Relaxed surfaces of Sr2MoO4 (I4/mmm)

Miller indices refer to the conventional cell with roughly a = 3.9 Å, c = 13.0 Å. A slab's termination, or an adsorbate's site, needn't be the most stable one. Unless it was free, the lattice is the bulk crystal's, which may come from another functional.

A (001) slab with Cl added as an adsorbate (1 Cl, 8 Mo, 32 O and 16 Sr atoms, net moment 0.8 μB), relaxed in RPBE with the first 36 atoms held:
57
Lattice="7.9173 0 0 0 8.019 0 0 0 26.1667" pbc="T T F"
O 0 0 6.465
O 3.959 0 6.465
O 0 4.01 6.465
O 3.959 4.01 6.465
Sr 1.979 2.004 6.673
Sr 5.938 2.004 6.673
Sr 1.979 6.013 6.673
Sr 5.938 6.013 6.673
Mo 0 0 8.545
Mo 3.959 0 8.545
O 0 2.005 8.545
O 3.959 2.005 8.545
Mo 0 4.009 8.545
Mo 3.959 4.009 8.545
O 0 6.014 8.545
O 3.959 6.014 8.545
O 1.979 0 8.554
O 5.938 0 8.554
O 1.979 4.009 8.554
O 5.938 4.009 8.554
Sr 1.979 2.004 10.519
Sr 5.938 2.004 10.519
Sr 1.979 6.013 10.519
Sr 5.938 6.013 10.519
O 0 4.008 10.69
O 3.959 4.008 10.69
O 0 8.018 10.69
O 3.959 8.018 10.69
O 1.979 2 12.977
O 5.938 2 12.977
O 1.979 6.009 12.977
O 5.938 6.009 12.977
Sr 0 4.004 13.148
Sr 3.959 4.004 13.148
Sr 0 8.014 13.148
Sr 3.959 8.014 13.148
O 3.962 2.044 15.029
O 1.927 4.019 14.954
O 3.97 5.963 15.033
Mo 1.975 2.01 15.085
Mo 5.928 1.98 15.105
O 7.914 1.971 15.117
O 5.973 3.998 15.088
O -0.001 6.037 15.1
Mo 1.983 6.009 15.092
Mo 5.931 6.019 15.106
O 5.921 8.012 15.098
O 2.018 8 15.164
Sr 0.048 3.994 16.997
Sr 4.043 3.996 16.999
O 2.086 5.805 17.034
O 2.096 2.228 17.079
O 5.913 2.032 17.17
O 5.959 5.946 17.16
Sr 7.408 8.01 17.299
Sr 3.328 0.052 17.401
Cl 1.34 7.972 19.552

A (100) slab (12 Mo, 48 O and 24 Sr atoms), relaxed in r2SCAN with the first 28 atoms held:
84
Lattice="7.9523 0 0 -3.9775 12.8178 0 0 0 25.128" pbc="T T F"
Mo 0 0 11.591
O 1.988 0 11.591
Mo 3.976 0 11.591
O 5.964 0 11.591
O 0 2.088 11.591
O 3.976 2.088 11.591
Sr 0 4.512 11.591
Sr 3.976 4.512 11.591
O -1.989 6.409 11.591
O 1.987 6.409 11.591
Sr -0.001 8.306 11.591
Sr 3.975 8.306 11.591
O -0.001 10.73 11.591
O 3.975 10.73 11.591
O 0 0 13.537
O 3.976 0 13.537
Sr 1.988 1.897 13.537
Sr 5.964 1.897 13.537
O 1.988 4.321 13.537
O 5.964 4.321 13.537
Mo -1.989 6.409 13.537
O -0.001 6.409 13.537
Mo 1.987 6.409 13.537
O 3.975 6.409 13.537
O -1.989 8.497 13.537
O 1.987 8.497 13.537
Sr -1.989 10.921 13.537
Sr 1.987 10.921 13.537
O -1.989 6.409 7.587
O 1.987 6.409 7.587
Mo 0 0 7.713
O 1.988 0 7.658
Mo 3.976 0 7.713
O 5.964 0 7.658
O 0 2 7.85
O 3.976 2 7.85
Sr 0 4.495 7.901
Sr 3.977 4.495 7.901
Sr -0.002 8.323 7.901
Sr 3.974 8.323 7.901
O -0.002 10.818 7.85
O 3.975 10.818 7.85
Sr 1.989 1.853 9.598
Sr 5.965 1.853 9.598
O 1.988 4.293 9.557
O 5.964 4.293 9.557
Mo -1.989 6.409 9.585
O -0.001 6.409 9.618
Mo 1.987 6.409 9.585
O 3.975 6.409 9.618
O -1.989 8.524 9.557
O 1.987 8.524 9.557
Sr -1.991 10.965 9.598
Sr 1.985 10.965 9.598
O 0 0 9.651
O 3.976 0 9.651
Mo 0 0 15.543
O 1.988 0 15.51
Mo 3.976 0 15.543
O 5.964 0 15.51
Sr -0.002 4.556 15.53
Sr 3.974 4.556 15.53
O -1.989 6.409 15.477
O 1.987 6.409 15.477
Sr 0.001 8.262 15.53
Sr 3.977 8.262 15.53
O -0.001 2.115 15.571
O 3.976 2.115 15.571
O -0.001 10.702 15.571
O 3.975 10.702 15.571
Sr 1.987 1.914 17.227
Sr 5.963 1.914 17.227
Sr -1.988 10.903 17.227
Sr 1.988 10.903 17.227
O 1.987 4.409 17.278
O 5.963 4.409 17.278
O -1.989 8.409 17.278
O 1.988 8.409 17.278
Mo -1.989 6.409 17.415
Mo 1.987 6.409 17.415
O 0 0 17.541
O 3.976 0 17.541
O -0.001 6.409 17.47
O 3.976 6.409 17.47
